Relaxed point defects in PbGeO3 (R-3)

Each is one defect in a periodic cell, named by the atoms that it adds and removes. Nearby atoms may have rearranged, and its site needn't be the most stable one. Unless it was free, the lattice is the bulk crystal's, which may come from another functional.

One Pb vacancy (Ge12O36Pb11), relaxed in r2SCAN:
59
Lattice="-7.8181 -4.5138 4.8595 0 9.0276 4.8595 -7.8181 4.5138 -4.8595" pbc="T T T"
Pb -4.262 3.808 -1.582
Pb -10.187 1.701 -1.203
Pb -5.724 7.46 -1.055
O -6.931 9.321 -1.141
Pb -6.601 1.009 -1.003
O -4.185 1.542 -0.993
O -12.289 2.829 -0.959
Pb -11.303 5.268 -0.953
Ge -13.583 2.433 0.133
Ge -6.779 10.562 0.058
Ge -3.108 0.774 0.159
O -8.348 11.191 0.555
O -13.328 0.77 0.723
O -1.894 1.886 0.802
O -3.982 4.289 0.896
O -9.705 7.938 0.897
Pb -2.618 5.868 1.038
O -9.932 1.02 1.077
O -7.018 0.123 1.389
O -11.899 5.87 1.398
O -3.956 0.095 1.517
O -13.711 3.452 1.54
O -4.356 7.209 1.483
O -5.899 10.014 1.473
O -6.048 2.71 1.664
O -7.209 6.964 1.699
O -10.187 3.663 1.815
Ge -4.829 3.764 2.347
Ge -8.826 7.475 2.286
Ge -9.8 2.08 2.468
Ge -6.735 1.356 2.59
Ge -10.917 5.091 2.602
Ge -5.699 6.836 2.591
O -1.576 6.295 2.787
O -8.237 2.022 3.25
O -5.522 5.18 3.163
O -9.591 6.119 3.179
O -9.843 -1.07 3.258
O -11.575 9.031 3.381
O -3.788 3.039 3.502
O -8.615 8.717 3.516
O -10.904 1.696 3.811
O -5.679 7.951 3.926
O -5.778 0.899 3.951
O -11.843 4.561 3.984
O -7.32 -1.997 4.124
O -13.777 7.379 4.061
O -2.234 8.603 4.072
Ge -1.974 6.89 4.41
Ge -8.892 -1.421 4.677
Ge -12.548 8.463 4.7
O -3.296 6.227 5.304
O -8.719 0.072 5.593
Pb -4.008 3.908 5.728
Pb -9.047 7.874 5.839
O -11.579 7.587 5.871
Pb -11.458 5.149 6.249
Pb -5.271 7.297 6.232
Pb -6.589 1.16 6.325
